Relaxed structures from a DFT study of the (321) twin boundary in C11b WSi2

They can include metastable forms and reference structures, such as a clean host or a free molecule. Learned potentials proposed many of the starting structures, and made any amorphous part.

One form of the boundary (56 Si and 28 W atoms), relaxed in r2SCAN:
84
Lattice="4.5146 0 0 -1.197 10.0729 0 0 0 25.2996" pbc="T T T"
Si 0.533 6.402 0.22
W 2.785 5.126 0.505
Si 0.535 3.847 0.827
Si 2.814 2.574 1.095
W 0.57 1.282 1.398
Si 2.808 0 1.723
Si -0.63 8.8 1.995
W 1.636 7.548 2.272
Si -0.61 6.276 2.574
Si 1.659 5.011 2.888
W 3.923 3.731 3.124
Si 1.676 2.494 3.467
Si 3.972 1.182 3.701
W 0.464 9.979 4.037
Si 2.74 8.751 4.486
Si 0.491 7.422 4.693
W 2.796 6.145 4.851
Si 0.492 4.894 5.236
Si 2.749 1.246 5.716
W 0.499 2.432 5.762
Si 2.772 3.808 5.765
Si 1.618 6.965 6.849
W -0.622 8.329 6.933
Si 1.642 9.504 7.292
Si 0.59 0.715 7.532
W 2.787 2.193 7.923
Si 0.496 3.578 8.058
Si 2.773 4.74 8.447
W 0.529 5.99 8.861
Si 2.798 7.234 9.024
Si 0.497 8.522 9.35
W 2.751 9.813 9.624
Si 1.679 1.019 9.902
Si 3.939 2.287 10.199
W 1.666 3.544 10.513
Si 3.908 4.819 10.822
Si 1.649 6.098 11.102
W -0.617 7.39 11.416
Si 1.643 8.655 11.694
Si -0.638 9.926 11.994
W 2.817 1.126 12.276
Si 0.558 2.407 12.577
Si 2.784 3.671 12.87
W 0.532 4.947 13.155
Si 2.783 6.226 13.477
Si 0.503 7.498 13.745
W 2.747 8.79 14.048
Si 1.707 0 14.373
Si 3.947 1.273 14.645
W 1.682 2.525 14.922
Si 3.928 3.797 15.224
Si 1.658 5.062 15.538
W -0.605 6.342 15.774
Si 1.642 7.578 16.117
Si -0.655 8.891 16.351
W 2.854 0.094 16.687
Si 0.578 1.322 17.136
Si 2.827 2.651 17.343
W 0.522 3.928 17.501
Si 2.826 5.179 17.886
Si 0.545 6.265 18.414
W 2.819 7.641 18.412
Si 0.569 8.827 18.366
Si 1.7 3.108 19.498
W 3.94 1.744 19.583
Si 1.676 0.569 19.942
Si 2.728 9.358 20.182
W 0.53 7.88 20.573
Si 2.821 6.495 20.708
Si 0.545 5.333 21.097
W 2.788 4.083 21.511
Si 0.519 2.839 21.674
Si 2.821 1.551 22
W 0.566 0.26 22.274
Si 1.639 9.053 22.551
Si -0.621 7.786 22.849
W 1.652 6.529 23.163
Si -0.591 5.254 23.472
Si 1.668 3.975 23.752
W 3.934 2.683 24.066
Si 1.674 1.417 24.344
Si 3.956 0.147 24.644
W 0.5 8.947 24.925
Si 2.76 7.666 25.227

One form of the boundary (112 Si and 56 W atoms), relaxed in r2SCAN:
168
Lattice="9.0292 0 0 3.3176 10.0729 0 0 0 25.3054" pbc="T T T"
Si 5.037 7.677 0.142
Si 9.553 7.682 0.14
Si 2.81 6.407 0.429
Si 7.321 6.411 0.421
W 5.063 5.116 0.708
W 9.578 5.126 0.681
Si 2.807 3.836 1.016
Si 7.315 3.825 0.996
Si 5.079 2.553 1.291
Si 9.601 2.559 1.288
W 2.834 1.278 1.596
W 7.338 1.286 1.625
Si 0.563 0.001 1.933
Si 5.085 0.009 1.957
Si 6.175 8.823 2.243
Si 10.671 8.817 2.201
W 3.919 7.548 2.485
W 8.43 7.544 2.47
Si 6.174 6.279 2.761
Si 10.708 6.283 2.762
Si 8.503 5.008 2.96
Si 3.921 4.993 3.074
W 1.684 3.73 3.297
W 6.184 3.729 3.322
Si 3.918 2.407 3.668
Si 8.468 2.469 3.661
Si 1.727 1.174 3.934
Si 6.172 1.2 4.1
W 7.242 9.957 4.293
W 11.749 9.971 4.252
Si 4.995 8.758 4.692
Si 9.525 8.77 4.689
Si 2.76 7.424 4.87
Si 7.279 7.431 4.871
W 9.595 6.162 5.021
Si 7.472 4.891 5.092
W 5.091 6.077 5.078
Si 2.75 4.892 5.431
Si 4.947 3.473 5.621
Si 0.464 1.278 5.917
W 2.71 2.452 5.97
W 7.328 2.557 5.981
Si 9.584 3.833 6
Si 8.317 9.812 6.766
Si 6.234 4.912 7.022
Si 3.833 6.996 7.035
Si 8.415 7.076 7.042
W 6.133 8.329 7.094
W 10.645 8.358 7.091
Si 3.879 9.55 7.488
Si 2.909 0.696 7.695
Si 7.207 0.709 7.675
W 5.042 2.17 8.022
W 9.563 2.191 8.139
Si 2.734 3.593 8.23
Si 7.347 3.347 8.46
Si 9.542 4.766 8.631
Si 4.886 4.744 8.864
W 7.259 5.985 9.015
W 2.751 6.013 9.069
Si 5.025 7.282 9.225
Si 9.548 7.292 9.207
Si 11.764 8.546 9.536
Si 7.291 8.558 9.472
W 5.008 9.823 9.806
W 9.537 9.814 9.879
Si 3.949 1.009 10.04
Si 8.44 1.004 10.098
Si 1.673 2.278 10.409
Si 6.151 2.258 10.405
W 3.899 3.524 10.733
W 8.42 3.556 10.732
Si 1.625 4.824 11.017
Si 6.162 4.82 11.05
Si 3.88 6.117 11.308
Si 8.41 6.108 11.311
W 6.152 7.391 11.592
W 10.656 7.387 11.61
Si 3.895 8.671 11.901
Si 8.397 8.665 11.892
Si 6.126 9.93 12.185
Si 10.629 9.935 12.173
W 0.547 1.126 12.487
W 5.05 1.13 12.492
Si 2.794 2.391 12.793
Si 7.31 2.396 12.795
Si 5.026 3.662 13.074
Si 9.537 3.666 13.081
W 2.769 4.947 13.334
W 7.284 4.957 13.361
Si 5.032 6.248 13.648
Si 9.54 6.237 13.669
Si 2.746 7.514 13.941
Si 7.268 7.52 13.944
W 9.513 8.795 14.248
W 5.009 8.787 14.278
Si 7.262 10.064 14.609
Si 11.784 10.071 14.586
Si 6.172 1.249 14.896
Si 1.676 1.256 14.854
W 3.917 2.528 15.122
W 8.428 2.525 15.138
Si 1.639 3.79 15.415
Si 6.173 3.794 15.414
Si 3.844 5.065 15.612
Si 8.426 5.08 15.727
W 10.663 6.343 15.95
W 6.163 6.344 15.974
Si 3.879 7.604 16.314
Si 8.429 7.666 16.321
Si 10.62 8.899 16.586
Si 6.175 8.873 16.753
W 0.597 0.102 16.905
W 5.105 0.116 16.945
Si 2.821 1.303 17.342
Si 7.351 1.315 17.345
Si 5.068 2.642 17.523
Si 9.587 2.649 17.523
W 2.751 3.911 17.674
W 7.256 3.996 17.731
Si 4.875 5.181 17.744
Si 9.597 5.181 18.084
Si 7.399 6.6 18.274
W 5.019 7.516 18.633
W 9.636 7.621 18.622
Si 11.883 8.795 18.569
Si 2.763 6.24 18.653
Si 4.03 0.261 19.419
W 1.702 1.715 19.744
W 6.214 1.744 19.747
Si 3.932 2.997 19.695
Si 8.514 3.077 19.687
Si 6.113 5.16 19.674
Si 8.468 0.523 20.14
Si 5.14 9.364 20.327
Si 9.437 9.377 20.348
W 7.305 7.903 20.675
W 2.784 7.882 20.791
Si 9.613 6.48 20.883
Si 5 6.726 21.113
Si 2.805 5.307 21.284
Si 7.46 5.329 21.517
W 5.087 4.088 21.668
W 9.596 4.06 21.721
Si 2.799 2.781 21.859
Si 7.321 2.791 21.877
Si 5.055 1.515 22.125
Si 0.583 1.527 22.188
W 2.81 0.258 22.532
W 7.338 0.25 22.459
Si 8.398 9.063 22.693
Si 3.907 9.069 22.751
Si 6.196 7.815 23.058
Si 10.674 7.795 23.062
W 3.927 6.517 23.385
W 8.448 6.548 23.385
Si 10.722 5.249 23.67
Si 6.184 5.253 23.702
Si 3.937 3.965 23.964
Si 8.467 3.956 23.96
W 6.194 2.682 24.245
W 1.691 2.686 24.263
Si 3.95 1.408 24.544
Si 8.452 1.402 24.554
Si 1.717 0.138 24.826
Si 6.22 0.143 24.837
W 7.297 8.943 25.145
W 11.8 8.947 25.139

One form of the boundary (112 Si and 56 W atoms), relaxed in r2SCAN:
168
Lattice="9.0292 0 0 -1.197 10.0729 0 0 0 25.3027" pbc="T T T"
Si 2.776 7.673 0.054
Si 7.301 7.685 0.063
Si 0.553 6.409 0.347
Si 5.064 6.409 0.338
W 2.804 5.118 0.627
W 7.323 5.123 0.597
Si 0.549 3.834 0.933
Si 5.06 3.825 0.914
Si 2.823 2.55 1.207
Si 7.343 2.561 1.205
W 0.578 1.278 1.511
W 5.081 1.285 1.543
Si 7.335 0.003 1.846
Si 2.829 0.007 1.879
Si 3.901 8.815 2.111
Si -0.597 8.825 2.166
W 1.665 7.546 2.406
W 6.169 7.546 2.384
Si -0.578 6.281 2.675
Si 3.917 6.281 2.683
Si 6.245 5.01 2.877
Si 1.665 4.99 2.993
W 3.925 3.727 3.239
W 8.457 3.731 3.215
Si 1.661 2.404 3.586
Si 6.21 2.47 3.577
Si 8.498 1.175 3.848
Si 3.915 1.2 4.021
W 0.473 9.956 4.214
W 4.975 9.973 4.164
Si 2.748 8.766 4.604
Si 7.259 8.765 4.61
Si 0.503 7.398 4.789
Si 5.025 7.455 4.785
W 7.337 6.158 4.94
Si 5.207 4.897 5.006
W 2.834 6.078 4.993
Si 0.497 4.891 5.355
Si 2.689 3.476 5.537
Si 7.237 1.276 5.832
W 0.454 2.45 5.886
W 5.072 2.56 5.898
Si 7.326 3.827 5.909
Si 1.545 9.808 6.685
Si 3.972 4.914 6.939
Si 6.145 7.013 6.949
Si 1.597 7.055 6.962
W -0.633 8.336 7.01
W 3.864 8.351 7.005
Si 6.13 9.55 7.402
Si 0.651 0.7 7.615
Si 4.947 0.704 7.585
W 2.783 2.174 7.937
W 7.306 2.19 8.055
Si 0.48 3.595 8.146
Si 5.087 3.348 8.376
Si 7.286 4.757 8.549
Si 2.628 4.754 8.783
W 4.999 5.984 8.939
W 0.493 6.016 8.977
Si 2.76 7.313 9.122
Si 7.296 7.262 9.142
Si 4.989 8.541 9.449
Si 0.521 8.565 9.389
W 7.261 9.816 9.716
W 2.769 9.822 9.799
Si 1.691 1.009 9.952
Si 6.183 1.005 10.019
Si 3.894 2.261 10.32
Si 8.442 2.274 10.327
W 1.64 3.524 10.647
W 6.163 3.558 10.649
Si 8.399 4.822 10.932
Si 3.901 4.823 10.969
Si 1.621 6.122 11.217
Si 6.152 6.104 11.234
W -0.63 7.404 11.515
W 3.893 7.377 11.519
Si 1.63 8.667 11.817
Si 6.146 8.671 11.807
Si -0.649 9.934 12.095
Si 3.858 9.934 12.094
W 2.794 1.132 12.405
W 7.315 1.125 12.405
Si 0.531 2.388 12.715
Si 5.056 2.4 12.706
Si 2.768 3.664 12.99
Si 7.279 3.664 12.999
W 0.509 4.95 13.248
W 5.029 4.955 13.278
Si 2.772 6.248 13.566
Si 7.284 6.239 13.584
Si 0.489 7.512 13.857
Si 5.009 7.523 13.859
W 2.751 8.788 14.195
W 7.255 8.795 14.162
Si 0.498 10.07 14.497
Si 5.004 10.066 14.53
Si 8.429 1.248 14.817
Si 3.932 1.258 14.763
W 1.663 2.527 15.035
W 6.167 2.527 15.058
Si 3.916 3.792 15.334
Si 8.41 3.792 15.326
Si 1.587 5.063 15.528
Si 6.167 5.082 15.644
W -0.625 6.342 15.866
W 3.907 6.346 15.89
Si 1.622 7.603 16.228
Si 6.171 7.669 16.237
Si -0.666 8.898 16.499
Si 3.917 8.873 16.673
W 2.857 0.1 16.816
W 7.359 0.117 16.866
Si 0.573 1.307 17.262
Si 5.085 1.307 17.255
Si 2.807 2.618 17.437
Si 7.329 2.675 17.441
W 0.495 3.915 17.592
W 4.998 3.994 17.644
Si 2.626 5.176 17.658
Si 7.335 5.182 18.007
Si 5.143 6.597 18.189
W 2.76 7.513 18.549
W 7.378 7.623 18.537
Si 0.595 8.797 18.483
Si 0.506 6.246 18.561
Si 6.287 0.265 19.337
Si 6.235 3.018 19.614
Si 1.687 3.06 19.6
Si 3.86 5.159 19.591
W 3.968 1.722 19.656
W 8.466 1.737 19.662
Si 1.702 0.523 20.053
Si 2.885 9.369 20.236
Si 7.181 9.373 20.266
W 5.049 7.899 20.588
W 0.526 7.883 20.707
Si 7.352 6.478 20.797
Si 2.745 6.725 21.027
Si 0.546 5.316 21.201
Si 5.204 5.318 21.435
W 2.833 4.089 21.59
W 7.339 4.057 21.628
Si 0.537 2.811 21.793
Si 5.072 2.76 21.773
Si 7.311 1.508 22.041
Si 2.843 1.532 22.101
W 0.571 0.257 22.367
W 5.063 0.251 22.45
Si 6.141 9.064 22.603
Si 1.649 9.068 22.67
Si -0.61 7.798 22.979
Si 3.938 7.812 22.971
W 1.669 6.515 23.3
W 6.192 6.549 23.298
Si -0.567 5.251 23.584
Si 3.931 5.25 23.62
Si 1.68 3.969 23.885
Si 6.211 3.951 23.868
W 3.939 2.696 24.17
W 8.462 2.669 24.166
Si 1.686 1.402 24.459
Si 6.202 1.406 24.468
Si 3.974 0.139 24.745
Si 8.481 0.139 24.746
W 0.517 8.948 25.057
W 5.038 8.941 25.056

One form of the boundary (56 Si and 28 W atoms), relaxed in r2SCAN:
84
Lattice="4.5146 0 0 -1.197 10.0729 0 0 0 25.3541" pbc="T T T"
W 2.217 6.276 0.189
Si -0.031 5 0.513
Si 2.232 3.743 0.791
W -0.002 2.453 1.044
Si 2.265 1.195 1.31
Si -1.178 9.975 1.545
W 1.067 8.718 1.912
Si 3.339 7.404 2.258
Si 1.055 6.176 2.675
W 3.31 4.886 2.815
Si 1.051 3.738 3.294
Si 3.385 2.332 3.377
W 1.157 1.032 3.583
Si 2.315 9.798 3.774
Si -0.046 8.57 4.313
W 2.224 7.425 4.59
Si 3.575 5.378 5.227
Si 2.277 0.553 5.596
Si -0.009 2.186 5.599
W 2.255 3.237 5.596
Si 1.337 5.482 5.991
W -0.091 7.34 6.67
Si 2.163 8.523 6.953
Si -0.176 9.788 7.406
W 3.36 1.007 7.631
Si 1.097 2.332 7.832
Si 3.376 3.618 8.002
W 1.114 4.817 8.466
Si 3.331 6.087 8.6
Si 1.061 7.336 8.997
W 3.301 8.643 9.335
Si 1.048 9.906 9.636
Si -0.01 1.127 9.935
W 2.249 2.393 10.178
Si -0.023 3.691 10.476
Si 2.215 4.951 10.753
W -0.057 6.218 11.085
Si 2.2 7.47 11.382
Si -0.082 8.743 11.669
W 2.175 10.048 11.948
Si 1.126 1.275 12.246
Si 3.358 2.546 12.538
W 1.101 3.797 12.866
Si 3.348 5.073 13.19
Si 1.085 6.33 13.468
W 3.319 7.62 13.721
Si 1.053 8.878 13.987
Si 4.495 0.098 14.222
W 2.25 1.355 14.589
Si -0.022 2.669 14.935
Si 2.263 3.897 15.352
W 0.008 5.187 15.492
Si 2.266 6.335 15.971
Si -0.068 7.741 16.054
W 2.16 9.041 16.26
Si 1.002 0.275 16.451
Si 3.364 1.503 16.99
W 1.094 2.648 17.267
Si -0.258 4.695 17.904
W 1.062 6.836 18.273
Si 3.326 7.887 18.276
Si 1.041 9.52 18.273
Si 1.981 4.591 18.668
W 3.408 2.733 19.347
Si 1.154 1.55 19.63
Si 3.493 0.285 20.083
W -0.042 9.066 20.308
Si 2.221 7.741 20.509
Si -0.058 6.455 20.679
W 2.204 5.256 21.143
Si -0.014 3.986 21.278
Si 2.257 2.736 21.674
W 0.017 1.43 22.012
Si 2.27 0.166 22.313
Si 3.328 8.946 22.613
W 1.068 7.68 22.855
Si 3.341 6.382 23.153
Si 1.103 5.122 23.43
W 3.374 3.855 23.762
Si 1.118 2.603 24.059
Si 3.399 1.33 24.346
W 1.142 0.024 24.625
Si 2.191 8.798 24.923
Si -0.041 7.527 25.215

One form of the boundary (56 Si and 28 W atoms), relaxed in r2SCAN:
84
Lattice="4.5146 0 0 -1.197 10.0729 0 0 0 25.2958" pbc="T T T"
Si 0.542 7.703 0.173
Si 2.825 6.427 0.448
W 0.566 5.128 0.7
Si 2.812 3.823 1.005
Si 0.575 2.546 1.305
W 2.83 1.29 1.635
Si 0.581 0.019 1.987
Si 1.672 8.851 2.272
W -0.575 7.553 2.503
Si 1.687 6.296 2.766
Si -0.529 4.997 2.966
W 1.683 3.738 3.313
Si 3.932 2.388 3.693
Si 1.671 1.203 4.166
W 2.731 9.962 4.332
Si 0.493 8.791 4.722
Si 2.777 7.441 4.87
Si 2.941 4.891 5.101
W 0.602 6.099 5.063
Si 0.483 3.487 5.629
W 2.765 2.569 6.015
Si -0.731 9.847 6.837
Si 1.719 4.961 7.03
Si -0.648 7.099 7.048
W 1.605 8.346 7.077
Si 2.77 0.692 7.671
W 0.522 2.148 8.043
Si 2.812 3.347 8.452
Si 0.372 4.759 8.866
W 2.714 6.001 9.04
Si 0.493 7.322 9.226
Si 2.756 8.571 9.473
W 0.506 9.813 9.867
Si 3.94 0.982 10.047
Si 1.626 2.241 10.417
W 3.88 3.528 10.75
Si 1.622 4.814 11.058
Si -0.641 6.115 11.333
W 1.627 7.377 11.599
Si -0.635 8.673 11.912
Si 1.594 9.929 12.172
W 0.522 1.122 12.511
Si 2.775 2.37 12.821
Si 0.493 3.646 13.096
W 2.752 4.945 13.348
Si 0.506 6.25 13.653
Si 2.743 7.527 13.953
W 0.488 8.783 14.283
Si 2.737 10.054 14.635
Si 1.645 1.222 14.92
W 3.892 2.52 15.151
Si 1.631 3.777 15.414
Si 3.847 5.076 15.613
W 1.635 6.335 15.961
Si -0.615 7.685 16.341
Si 1.647 8.87 16.814
W 0.587 0.111 16.98
Si 2.824 1.282 17.37
Si 0.54 2.632 17.518
W 2.716 3.974 17.711
Si 0.377 5.182 17.748
Si 2.835 6.586 18.277
W 0.552 7.504 18.663
Si 4.049 0.226 19.485
W 1.713 1.727 19.725
Si 3.966 2.974 19.696
Si 1.599 5.112 19.678
Si 0.548 9.381 20.319
W 2.795 7.924 20.691
Si 0.506 6.726 21.1
Si 2.946 5.314 21.514
W 0.604 4.072 21.688
Si 2.824 2.751 21.874
Si 0.561 1.502 22.121
W 2.811 0.26 22.515
Si -0.623 9.091 22.695
Si 1.691 7.832 23.065
W -0.562 6.544 23.398
Si 1.696 5.259 23.705
Si 3.958 3.958 23.981
W 1.69 2.696 24.247
Si 3.953 1.4 24.56
Si 1.724 0.144 24.82
W 2.795 8.951 25.159

The cleaved cell (56 Si and 28 W atoms), relaxed in r2SCAN:
84
Lattice="4.5146 0 0 -1.197 10.0729 0 0 0 38.2996" pbc="T T F"
Si 1.588 7.373 6.798
W -0.676 8.418 7.21
Si 1.63 9.756 7.403
Si 0.521 0.872 7.662
W 2.81 2.138 8.107
Si 0.583 3.438 8.221
Si 2.748 4.68 8.515
W 0.526 6.001 8.848
Si 2.774 7.237 9.068
Si 0.51 8.544 9.438
W 2.76 9.815 9.778
Si 1.694 1.016 10.032
Si 3.938 2.281 10.319
W 1.674 3.554 10.634
Si 3.93 4.834 10.878
Si 1.648 6.097 11.155
W -0.609 7.376 11.489
Si 1.642 8.651 11.791
Si -0.627 9.925 12.106
W 2.822 1.129 12.398
Si 0.563 2.408 12.688
Si 2.8 3.677 12.967
W 0.542 4.953 13.244
Si 2.789 6.228 13.559
Si 0.508 7.496 13.837
W 2.756 8.784 14.142
Si 0.515 10.07 14.48
Si 3.956 1.273 14.753
W 1.69 2.528 15.025
Si 3.936 3.801 15.322
Si 1.665 5.064 15.629
W -0.601 6.342 15.866
Si 1.645 7.575 16.213
Si -0.651 8.888 16.45
W 2.858 0.091 16.787
Si 0.585 1.32 17.242
Si 2.833 2.652 17.445
W 0.528 3.929 17.599
Si 2.83 5.179 17.981
Si 0.547 6.265 18.519
W 2.822 7.639 18.507
Si 0.574 8.818 18.464
Si 1.701 3.105 19.599
W 3.941 1.74 19.683
Si 1.676 0.563 20.045
Si 2.731 9.352 20.283
W 0.532 7.88 20.675
Si 2.819 6.493 20.808
Si 0.545 5.33 21.195
W 2.786 4.079 21.612
Si 0.518 2.833 21.776
Si 2.818 1.547 22.103
W 0.563 0.258 22.379
Si 1.637 9.051 22.656
Si -0.62 7.781 22.949
W 1.653 6.523 23.268
Si -0.591 5.248 23.571
Si 1.666 3.968 23.85
W 3.931 2.676 24.173
Si 1.67 1.408 24.455
Si 3.954 0.14 24.75
W 0.504 8.941 25.034
Si 2.768 7.664 25.331
Si 0.53 6.392 25.614
W 2.787 5.116 25.907
Si 0.538 3.835 26.21
Si 2.806 2.558 26.507
W 0.557 1.28 26.813
Si 2.811 0.004 27.143
Si -0.616 8.814 27.418
W 1.641 7.537 27.662
Si -0.61 6.265 27.987
Si 1.661 4.999 28.276
W 3.924 3.722 28.524
Si 1.674 2.451 28.865
Si 3.938 1.146 29.232
W 0.494 9.982 29.452
Si 2.717 8.66 29.782
Si 0.551 7.418 30.077
W 2.778 6.12 30.2
Si 0.489 4.85 30.64
Si 2.794 3.663 30.902
W 0.488 2.324 31.095
Si 2.751 1.278 31.501
